Relaxed structures from a DFT study of an ordered monolayer of the silanetriol C12H12O3Si (O-H* + R-Si(OH)3 → O-Si(OH)2R* + H2O, R = biphenyl-4-yl) on hydroxylated α-Al2O3(0001), with 15.3 bridging OH per nm²

They can include metastable forms, forms that only their symmetry keeps from distorting, and reference structures, such as a clean host or a free molecule. Many lattices were held, and may come from another functional. Learned potentials proposed many of the starting structures, and made any amorphous part.

A free molecule (12 C, 12 H, 3 O and 1 Si atoms), relaxed in rev-vdW-DF2:
28
pbc="F F F"
O -1.033 1.052 -4.592
Si 0.137 0.005 -4.094
O -0.18 -1.451 -4.804
O 1.669 0.378 -4.605
C 0.048 0.016 -2.239
C 1.126 -0.462 -1.471
C 1.073 -0.476 -0.08
C -0.062 -0.008 0.603
C -1.141 0.469 -0.16
C -1.087 0.48 -1.552
C -0.115 -0.011 2.082
C 1.026 0.291 2.843
C 0.979 0.29 4.236
C -0.212 -0.016 4.898
C -1.354 -0.32 4.155
C -1.307 -0.316 2.761
H -1.307 1.008 -5.523
H 0.57 -2.045 -4.965
H 2.094 1.165 -4.225
H 2.025 -0.838 -1.969
H 1.915 -0.877 0.489
H -2.024 0.865 0.348
H -1.934 0.873 -2.119
H 1.955 0.557 2.334
H 1.875 0.539 4.808
H -0.249 -0.019 5.989
H -2.287 -0.57 4.664
H -2.199 -0.579 2.189

A slab (14 Al, 24 C, 26 H, 28 O and 2 Si atoms), relaxed in rev-vdW-DF2 with the first 10 atoms held:
94
Lattice="2.6948 7.7793 0 -4.4914 1.5559 0 0 0 36" pbc="T T F"
Al -4.49 1.556 1
Al -0.897 4.668 1
O -1.574 0.59 1.137
O -3.192 2.625 1.137
O -0.621 3.009 1.137
O -2.472 5.258 1.137
O 0.401 5.737 1.137
O -1.519 7.677 1.137
Al -3.592 4.149 2.002
Al 0.001 7.261 2.002
Al -1.795 2.077 2.299
Al 1.797 5.188 2.3
O -0.221 1.627 3.305
O -2.185 3.675 3.29
O 0.618 4.043 3.312
O -1.121 6.291 3.31
O 1.405 6.781 3.282
O -0.278 8.71 3.304
Al -0.894 4.671 4.212
Al -1.793 9.331 4.19
Al 0.9 2.597 4.625
Al 0 7.256 4.632
O -3.348 2.535 5.471
O -0.641 3.254 5.525
O -2.277 5.108 5.527
O 0.237 5.646 5.486
O -1.536 7.917 5.51
O 1.337 8.215 5.49
Al -1.766 2.016 6.317
Al -2.676 6.712 6.347
Al -4.459 1.592 6.858
Al -0.921 4.699 6.906
H 0.374 2.384 7.406
O -2.844 1.164 7.507
O -0.331 1.703 7.521
O -1.262 6.357 7.547
O 0.7 4.338 7.56
H -0.552 7.041 7.598
O 1.787 6.963 8.136
O -1.892 3.827 8.176
H -2.669 1.336 8.489
H 0.922 4.377 8.531
H -0.104 2.113 9.137
H -1.813 6.312 9.201
Si -2.451 3.624 9.708
Si 1.579 6.551 9.705
O -2.503 1.939 9.834
O 0.46 2.531 9.839
O -2.61 6.476 9.788
O -0.035 6.813 9.941
H -3.137 1.58 10.497
H -0.322 6.73 10.87
H -1.159 1.423 11.211
H 0.36 4.526 11.233
C -1.757 4.106 11.411
C 2.22 7.168 11.4
C -0.932 0.622 11.903
C -0.485 4.43 11.911
H -3.762 3.652 12.069
H -1.577 6.774 12.118
C -2.753 3.903 12.381
C -1.893 7.787 12.389
C -1.154 0.847 13.252
C -0.248 4.556 13.287
H -1.557 1.817 13.538
H 0.753 4.816 13.624
C -2.511 3.994 13.747
C -2.043 8.039 13.758
C -1.246 4.322 14.241
C 1.812 7.65 14.224
H -3.334 3.777 14.426
H -1.724 7.26 14.453
H -2.583 1.78 15.173
C 1.401 7.876 15.633
C -1 4.398 15.713
H 0.249 2.641 15.875
C -2.16 1.158 15.961
H -2.324 6.067 15.96
C -0.214 3.469 16.407
C -1.636 5.391 16.466
H -1.924 7.835 16.495
C 1.862 7.079 16.693
C -2.486 1.448 17.282
H -3.12 2.31 17.498
C -0.063 3.537 17.791
C -1.456 5.492 17.844
C 1.501 7.342 18.013
H 0.533 2.779 18.303
C 0.684 8.429 18.321
H -1.962 6.283 18.397
C -0.666 4.56 18.517
H 1.896 6.715 18.815
H -2.269 0.877 19.358
H -0.535 4.624 19.6

A slab (14 Al, 24 C, 26 H, 28 O and 2 Si atoms), relaxed in rev-vdW-DF2 with the first 10 atoms held:
94
Lattice="2.6948 7.7793 0 -4.4914 1.5559 0 0 0 36" pbc="T T F"
Al -4.49 1.556 1
Al -0.897 4.668 1
O -1.574 0.59 1.137
O -3.192 2.625 1.137
O -0.621 3.009 1.137
O -2.472 5.258 1.137
O 0.401 5.737 1.137
O -1.519 7.677 1.137
Al -3.592 4.149 2.002
Al 0.001 7.261 2.002
Al -1.795 2.074 2.299
Al -2.692 6.742 2.302
O -0.216 1.618 3.283
O -2.194 3.67 3.305
O 0.619 4.047 3.308
O -1.112 6.284 3.29
O 1.396 6.777 3.306
O -0.278 8.713 3.302
Al -0.896 4.672 4.193
Al -1.796 9.33 4.185
Al 0.899 2.598 4.626
Al 0.003 7.256 4.645
O -1.358 0.496 5.503
O -3.419 2.522 5.491
O -0.626 3.19 5.491
O -2.258 5.16 5.513
O 0.193 5.63 5.529
O -1.517 7.863 5.49
Al -1.85 2.065 6.367
Al -2.693 6.737 6.433
Al -4.481 1.561 6.819
Al -0.884 4.64 6.819
H 0.947 3.167 7.415
O -2.9 1.005 7.499
O -2.068 3.493 7.521
O 0.695 4.113 7.556
O 1.584 6.602 7.586
H 0.679 6.988 7.65
O -1.267 5.984 8.002
O -0.351 1.328 8.055
H -2.832 1.168 8.468
H -2.225 3.296 8.481
H 0.675 3.682 9.142
H -2.087 8.12 9.289
Si -0.479 1.797 9.632
Si -0.987 6.286 9.617
O -2.083 2.298 9.718
O 0.601 5.902 9.835
O -1.244 7.909 9.772
O 0.573 3.024 9.889
H -2.489 2.26 10.607
H 0.761 5.518 10.721
C -0.415 0.956 11.336
C -1.595 5.67 11.336
H 0.216 8.051 11.386
H -0.442 3.84 11.521
H 1.986 6.036 11.747
H -2.958 3.325 11.826
C -1.085 4.556 12.035
C 1.134 8.2 11.955
C -2.277 6.6 12.137
C -3.815 2.749 12.183
C 1.109 7.882 13.315
C -1.329 4.347 13.395
C -3.814 2.376 13.525
C -2.599 6.354 13.464
H 0.184 7.469 13.72
H -0.868 3.468 13.857
H 1.303 5.545 13.989
C -0.451 0.258 14.128
H -2.924 2.547 14.13
C -2.17 5.203 14.135
H -0.891 7.498 15.222
C -2.574 4.965 15.542
C 2.315 7.641 15.569
H 0.6 5.135 15.716
H -1.371 3.195 15.779
C -1.394 8.105 15.972
C 1.045 4.278 16.225
H -1.687 1.413 16.282
C -2.076 3.869 16.262
C -1.039 0.588 16.567
C -1.282 7.749 17.314
C -2.405 3.657 17.598
C 0.741 4.089 17.571
H -0.696 6.87 17.586
C 1.796 8.036 17.915
H -1.99 2.799 18.126
H 0.083 4.798 18.076
C -3.233 4.556 18.269
C -1.918 8.501 18.298
H -1.427 0.84 18.673
H -3.481 4.402 19.322
H -1.825 8.227 19.352

A slab (14 Al, 24 C, 26 H, 28 O and 2 Si atoms), relaxed in rev-vdW-DF2 with the first 10 atoms held:
94
Lattice="2.6948 7.7793 0 -4.4914 1.5559 0 0 0 36" pbc="T T F"
Al -4.49 1.556 1
Al -0.897 4.668 1
O -1.574 0.59 1.137
O -3.192 2.625 1.137
O -0.621 3.009 1.137
O -2.472 5.258 1.137
O 0.401 5.737 1.137
O -1.519 7.677 1.137
Al -3.592 4.149 2.002
Al 0.001 7.261 2.002
Al -1.793 2.075 2.3
Al -2.693 6.74 2.299
O -0.214 1.621 3.287
O -2.193 3.668 3.313
O 0.622 4.046 3.311
O -1.116 6.282 3.286
O 1.397 6.777 3.298
O -0.277 8.712 3.298
Al -0.895 4.67 4.196
Al -1.795 9.333 4.177
Al 0.003 7.26 4.629
Al -3.591 4.148 4.65
O -1.345 0.486 5.485
O -3.4 2.506 5.494
O -0.612 3.204 5.513
O -2.273 5.157 5.531
O 0.169 5.641 5.506
O -1.518 7.855 5.477
Al -1.816 2.04 6.366
Al 1.751 5.189 6.375
Al -0.939 4.644 6.841
Al -1.742 9.307 6.801
O -0.172 8.721 7.49
O -1.978 3.402 7.558
O 0.665 4.268 7.607
O 1.595 6.608 7.572
H 0.727 7.088 7.619
O -0.324 1.22 8.063
O -1.339 5.962 8.06
H -2.753 1.198 8.439
H 0.76 4.881 8.391
H -2.324 3.304 8.467
H 0.755 3.267 8.838
H -1.969 8.133 9.232
Si -0.487 1.688 9.625
O -2.097 2.15 9.732
Si -1.015 6.239 9.656
O 0.6 2.906 9.765
O 0.583 5.785 9.8
O -1.237 7.86 9.843
H -2.565 1.876 10.547
H 0.75 5.25 10.603
C -0.369 0.883 11.342
H -0.37 3.776 11.428
C -1.569 5.588 11.369
H 0.289 7.906 11.532
H -2.912 3.305 11.697
H 1.867 5.861 11.84
C -0.983 4.473 12.001
C 1.241 8.087 12.036
C -3.729 2.719 12.12
C -2.276 6.455 12.215
C -3.622 2.316 13.444
C -1.126 4.233 13.368
C 1.319 7.746 13.387
C -2.481 6.181 13.567
H -0.634 3.35 13.782
H 0.422 7.324 13.851
H -2.689 2.519 13.961
C -0.179 0.122 14.117
C -1.916 5.061 14.181
H 1.415 5.311 14.169
H 0.231 2.696 15.297
C -1.795 9.015 15.522
C -2.199 4.804 15.626
H -2.388 1.782 15.686
H 0.659 6.805 15.772
C -3.484 4.425 16.041
C -3.263 1.379 16.198
C 1.633 6.901 16.249
H -0.209 5.227 16.32
C -1.224 4.975 16.615
C 0.711 2.662 17.386
C -0.438 8.819 17.542
C 1.771 6.528 17.582
H -0.291 2.333 17.668
H -2.174 1.191 18.041
C -1.527 4.803 17.966
H 0.918 6.105 18.115
C -1.511 8.278 18.246
C -2.808 4.425 18.361
H -0.746 4.945 18.718
H -1.404 8.001 19.298
H -3.042 4.27 19.418

A slab (21 Al, 24 C, 29 H, 40 O and 2 Si atoms), relaxed in rev-vdW-DF2 with the first 15 atoms held:
116
Lattice="1.7966 12.4468 0 -4.4914 1.5559 0 0 0 36" pbc="T T F"
Al -4.49 1.556 1
Al -0.897 4.668 1
Al -1.796 9.335 1
O -1.574 0.59 1.137
O -3.192 2.625 1.137
O -0.621 3.009 1.137
O -2.472 5.258 1.137
O 0.401 5.737 1.137
O -1.519 7.677 1.137
O 1.121 8.369 1.137
O -0.498 10.404 1.137
O -2.417 12.344 1.137
Al -3.592 4.149 2.002
Al 0.001 7.261 2.002
Al -0.897 11.929 2.002
Al -1.796 2.076 2.305
Al -2.694 6.742 2.301
Al 0.899 9.853 2.295
O -0.218 1.626 3.309
O -2.198 3.674 3.317
O -3.874 5.604 3.317
O -1.117 6.283 3.297
O -3.096 8.327 3.293
O -0.287 8.709 3.284
O -2.01 10.961 3.287
O 0.507 11.451 3.294
O -1.175 13.382 3.295
Al -4.485 1.553 4.172
Al -0.899 4.675 4.204
Al -1.799 9.332 4.168
Al -0.002 7.267 4.634
Al -0.892 11.916 4.635
Al -3.597 4.16 4.657
O -3.376 2.495 5.506
O -0.631 3.243 5.522
O 0.173 5.647 5.538
O -1.524 7.862 5.492
O -3.166 9.818 5.454
O -0.662 10.278 5.467
O -2.407 12.567 5.499
O 0.393 12.923 5.523
O -2.289 5.179 5.553
Al -1.808 2.078 6.436
Al -2.736 6.768 6.432
Al 0.921 9.833 6.428
Al -0.934 4.694 6.845
Al -1.77 9.333 6.751
Al -2.691 13.975 6.76
O -0.224 8.864 7.546
O -0.372 1.574 7.583
H 0.326 2.278 7.614
O -2.068 3.527 7.614
H 0.678 7.055 7.624
O -2.91 8.22 7.607
O -2.184 10.874 7.622
O 0.612 11.343 7.629
H -1.39 11.457 7.65
O -3.856 5.765 7.654
O -3.045 1.114 7.836
O -1.273 6.128 7.972
H -2.368 3.444 8.545
H -3.676 6.143 8.542
H -0.116 8.753 8.519
H 0.866 11.055 8.527
H -0.844 1.177 8.89
Si -2.891 1.124 9.499
Si -1.244 6.496 9.571
O -1.291 0.884 9.775
H -0.719 3.343 9.902
O -0.18 7.742 9.91
H -0.995 10.549 9.928
O -3.18 2.673 10.039
O -2.746 7.087 10.011
H 0.748 7.424 10.002
H -4.135 2.846 10.215
C -1.977 12.36 10.631
C -1.593 11.007 10.719
H -3.091 6.685 10.834
C -0.7 3.854 10.864
C -0.901 5.238 10.93
H 1.382 12.328 11.681
C -2.748 12.857 11.7
H -1.555 9.192 11.825
C -1.921 10.221 11.822
H -0.376 2.019 11.926
C -0.47 3.1 12.013
C -0.836 5.825 12.215
H -0.924 6.911 12.312
C 1.418 10.52 12.804
C -2.645 10.742 12.915
C -0.396 3.688 13.286
H -3.552 2.863 13.387
C -0.595 5.078 13.364
H -1.86 8.175 13.482
H 0.829 10.987 13.596
C -2.909 9.949 14.146
H -0.51 5.593 14.322
C -2.429 8.634 14.288
C -3.931 3.186 14.361
C -0.111 2.863 14.481
C 0.864 8.932 15.234
H 0.454 9.941 15.181
H -3.176 1.429 15.352
C -2.655 7.891 15.445
C -3.704 2.379 15.474
H -2.276 6.867 15.51
C -0.516 3.27 15.765
H -1.067 4.206 15.888
C 0.641 8.194 16.395
C -3.368 8.444 16.509
C -4.122 2.794 16.741
C -0.273 2.471 16.881
H 0.068 8.642 17.21
H -3.55 7.861 17.415
H -3.939 2.164 17.614
H -0.614 2.803 17.865

A slab (21 Al, 24 C, 29 H, 40 O and 2 Si atoms), relaxed in rev-vdW-DF2 with the first 15 atoms held:
116
Lattice="1.7966 12.4468 0 -4.4914 1.5559 0 0 0 36" pbc="T T F"
Al -4.49 1.556 1
Al -0.897 4.668 1
Al -1.796 9.335 1
O -1.574 0.59 1.137
O -3.192 2.625 1.137
O -0.621 3.009 1.137
O -2.472 5.258 1.137
O 0.401 5.737 1.137
O -1.519 7.677 1.137
O 1.121 8.369 1.137
O -0.498 10.404 1.137
O -2.417 12.344 1.137
Al -3.592 4.149 2.002
Al 0.001 7.261 2.002
Al -0.897 11.929 2.002
Al -1.798 2.074 2.299
Al -2.693 6.744 2.296
Al 0.9 9.853 2.309
O -0.225 1.617 3.296
O -2.202 3.659 3.29
O -3.884 5.594 3.281
O -1.112 6.296 3.283
O -3.081 8.339 3.297
O -0.276 8.715 3.297
O -2.008 10.959 3.315
O 0.497 11.453 3.319
O -1.181 13.385 3.308
Al 0.002 0.008 4.192
Al -0.907 4.669 4.152
Al -1.784 9.329 4.196
Al -3.608 4.157 4.632
Al 0.021 7.253 4.637
Al -0.907 11.931 4.66
O -2.271 5.152 5.448
O 0.247 5.594 5.449
O -3.44 2.546 5.531
O -0.64 3.194 5.503
O -1.485 7.901 5.511
O -3.185 9.821 5.512
O -0.672 10.272 5.537
O -2.429 12.589 5.51
O -1.43 0.515 5.556
Al -2.647 6.723 6.422
Al 0.928 9.86 6.438
Al -1.876 2.107 6.475
Al -0.845 4.652 6.71
Al -1.788 9.327 6.816
Al 1.693 12.48 6.808
O -2.989 8.188 7.547
O -2.054 3.626 7.618
H -2.915 4.121 7.593
O -3.793 5.7 7.563
O -1.236 6.186 7.599
H -0.456 6.789 7.574
O -2.222 10.888 7.649
O 0.565 11.309 7.615
O -3.065 1.197 7.697
H -1.452 11.503 7.7
O -0.543 1.506 7.884
O -0.352 8.842 7.917
H -3.031 1.728 8.524
H -3.792 5.85 8.531
H -2.94 8.187 8.526
H 0.71 11.044 8.552
H -1.321 3.767 9.313
Si -0.445 1.806 9.498
Si -0.044 8.73 9.522
H -1.391 6.016 9.704
O -0.558 3.416 9.844
O -3.134 9.422 9.796
H -1.4 12.525 9.763
O -3.39 2.938 9.932
O 0.339 10.232 10.126
H -0.381 10.826 10.426
H -3.282 2.406 10.743
C -1.561 6.526 10.654
H -3.113 8.994 10.675
C -0.93 12.7 10.736
C -1.502 0.944 10.824
C -1.151 7.864 10.791
H -2.512 4.814 11.518
C -2.197 5.845 11.69
H -2.538 11.705 11.703
C -1.591 12.218 11.869
C -1.411 8.485 12.034
C -1.011 1.153 12.131
H -1.108 9.524 12.204
H -0.099 1.739 12.294
C -2.457 6.468 12.921
C -2.059 7.809 13.069
C -1.071 12.396 13.165
C -1.663 0.668 13.264
H 0.951 9.639 13.286
H -2.2 3.826 13.512
C -3.099 5.729 14.03
H -2.239 8.331 14.014
H -1.213 0.881 14.236
C -2.874 4.35 14.195
C -3.032 11.242 14.251
C -1.764 11.847 14.358
H 0.341 5.891 14.827
C 0.564 4.828 14.959
H -0.163 8.679 15.242
C -3.452 3.652 15.256
H -3.247 2.583 15.374
C 0.821 9.138 15.362
C -1.169 11.884 15.634
H -0.172 12.31 15.764
C -0.01 4.132 16.022
C 0.227 2.763 16.177
C -3.065 10.743 16.619
H -0.667 4.656 16.72
C -1.812 11.346 16.748
H -0.223 2.219 17.012
H 0.924 8.761 17.49
H -1.317 11.381 17.721

A slab (21 Al, 24 C, 29 H, 40 O and 2 Si atoms), relaxed in rev-vdW-DF2 with the first 15 atoms held:
116
Lattice="1.7966 12.4468 0 -4.4914 1.5559 0 0 0 36" pbc="T T F"
Al -4.49 1.556 1
Al -0.897 4.668 1
Al -1.796 9.335 1
O -1.574 0.59 1.137
O -3.192 2.625 1.137
O -0.621 3.009 1.137
O -2.472 5.258 1.137
O 0.401 5.737 1.137
O -1.519 7.677 1.137
O 1.121 8.369 1.137
O -0.498 10.404 1.137
O -2.417 12.344 1.137
Al -3.592 4.149 2.002
Al 0.001 7.261 2.002
Al -0.897 11.929 2.002
Al -1.796 2.074 2.31
Al -2.694 6.741 2.299
Al 0.899 9.856 2.296
O -0.215 1.623 3.314
O -2.196 3.671 3.319
O -3.869 5.603 3.313
O -1.118 6.282 3.294
O -3.096 8.328 3.289
O -0.289 8.71 3.281
O -2.013 10.964 3.287
O 0.505 11.451 3.297
O -1.179 13.382 3.299
Al -0.893 4.67 4.2
Al -1.801 9.338 4.161
Al -2.692 13.998 4.19
Al -0.004 7.27 4.622
Al -0.897 11.924 4.638
Al -3.591 4.147 4.661
O -3.171 9.817 5.449
O -3.371 2.493 5.53
O -0.618 3.246 5.514
O 0.17 5.652 5.52
O -1.524 7.862 5.483
O -0.67 10.274 5.462
O -2.414 12.57 5.51
O 0.39 12.929 5.521
O -2.282 5.171 5.554
Al -1.781 2.082 6.448
Al -2.744 6.771 6.389
Al 0.912 9.836 6.422
Al -1.771 9.329 6.74
Al -0.936 4.683 6.845
Al 1.773 12.439 6.798
O -0.231 8.854 7.547
O -0.413 1.557 7.634
O -2.09 3.528 7.631
O -3.833 5.787 7.632
H 0.672 7.047 7.576
O -2.915 8.214 7.589
O -2.191 10.873 7.611
O 0.561 11.336 7.601
H -1.395 11.457 7.617
H -4.136 3.735 7.663
O -3.08 1.067 7.87
O -1.24 6.105 7.994
H -3.603 6.226 8.474
H -0.079 8.736 8.513
H 0.712 11.117 8.537
H -1.936 3.23 8.562
Si -3.074 1.105 9.51
Si -1.117 6.464 9.584
H -1.999 10.462 9.669
H -1.04 1.766 9.828
H 0.944 7.216 9.835
H 0.173 3.536 9.853
O 0.044 7.622 9.878
O -0.033 0.195 10.029
O -1.923 2.195 9.975
O -2.521 7.208 10.083
C -1.576 10.799 10.617
C -1.077 12.107 10.717
C -0.127 3.925 10.828
H -3.002 6.743 10.801
H 1.394 12.229 10.836
C -0.794 5.158 10.925
H -1.912 8.91 11.571
C -1.54 9.925 11.705
H -3.772 3.768 11.766
C 0.185 3.148 11.943
C -0.532 12.489 11.972
H -1.943 1.058 12.108
C -1.106 5.573 12.24
H -1.569 6.548 12.42
C -1.002 10.307 12.942
C -0.482 11.608 13.051
C -0.187 3.539 13.24
H -3.491 2.61 13.295
C -0.828 4.788 13.357
H -2.899 8.459 13.567
H -0.052 11.95 13.998
C -1.002 9.373 14.089
C -3.817 2.961 14.276
H -1.123 5.179 14.332
C -2.056 8.457 14.265
C 0.066 2.669 14.416
H 0.882 10.066 14.9
C 0.036 9.386 15.037
H -3.134 1.155 15.227
C -3.614 2.126 15.373
C -2.068 7.582 15.351
H -2.904 6.888 15.476
C -0.324 3.056 15.714
H -0.822 4.014 15.876
C 0.022 8.513 16.124
C -1.03 7.608 16.286
C -4.009 2.529 16.651
C -0.117 2.223 16.813
H 0.851 8.523 16.836
H -1.039 6.924 17.139
H -3.848 1.875 17.51
H -0.444 2.551 17.802

A slab (21 Al, 9 H and 36 O atoms), relaxed in rev-vdW-DF2 with the first 15 atoms held:
66
Lattice="1.7966 12.4468 0 -4.4914 1.5559 0 0 0 36" pbc="T T F"
Al -4.49 1.556 1
Al -0.897 4.668 1
Al -1.796 9.335 1
O -1.574 0.59 1.137
O -3.192 2.625 1.137
O -0.621 3.009 1.137
O -2.472 5.258 1.137
O 0.401 5.737 1.137
O -1.519 7.677 1.137
O 1.121 8.369 1.137
O -0.498 10.404 1.137
O -2.417 12.344 1.137
Al -3.592 4.149 2.002
Al 0.001 7.261 2.002
Al -0.897 11.929 2.002
Al -1.795 2.077 2.302
Al -2.697 6.741 2.301
Al 0.901 9.854 2.3
O -0.22 1.623 3.302
O -2.2 3.672 3.298
O -3.883 5.605 3.299
O -1.12 6.293 3.297
O -3.093 8.334 3.298
O -0.281 8.713 3.297
O -2.007 10.956 3.302
O 0.507 11.446 3.3
O -1.174 13.379 3.297
Al -4.479 1.556 4.182
Al -0.909 4.671 4.185
Al -1.796 9.33 4.178
Al -3.608 4.156 4.646
Al -0.004 7.263 4.635
Al -0.884 11.923 4.639
O -3.379 2.519 5.505
O -0.637 3.241 5.508
O -2.314 5.161 5.513
O 0.187 5.642 5.505
O -1.516 7.893 5.513
O -3.173 9.819 5.493
O -0.653 10.285 5.512
O -2.402 12.567 5.498
O 0.412 12.921 5.513
Al -1.795 2.075 6.442
Al 0.95 9.847 6.419
Al -2.75 6.756 6.457
Al -0.019 0.024 6.782
Al -0.962 4.708 6.786
Al -1.761 9.328 6.769
O -2.967 1.071 7.627
O -0.425 1.547 7.695
O -2.095 3.552 7.66
H -4.155 3.731 7.747
O 0.558 4.243 7.66
O -1.431 6.195 7.708
H 0.776 7.243 7.726
O -2.907 8.245 7.678
O -0.221 8.795 7.662
O -2.164 10.866 7.669
O 0.662 11.3 7.675
H -1.412 11.506 7.701
H -0.885 6.959 7.96
H -2.774 1.324 8.544
H -1.712 3.31 8.521
H -3.704 6.178 8.526
H 1.084 11.022 8.508
H -0.142 9.166 8.558
